Relaxed crystal structures

CoPd3 (Pnma), relaxed in r2SCAN:
{"group": "Pnma", "cell": {"a": 4.703, "b": 8.862, "c": 5.475}, "sites": [["Pd", "4c", 0.0771, 0.25, 0.1151], ["Pd", "8d", 0.2573, 0.4943, 0.869], ["Co", "4c", 0.0926, 0.25, 0.6247]]}
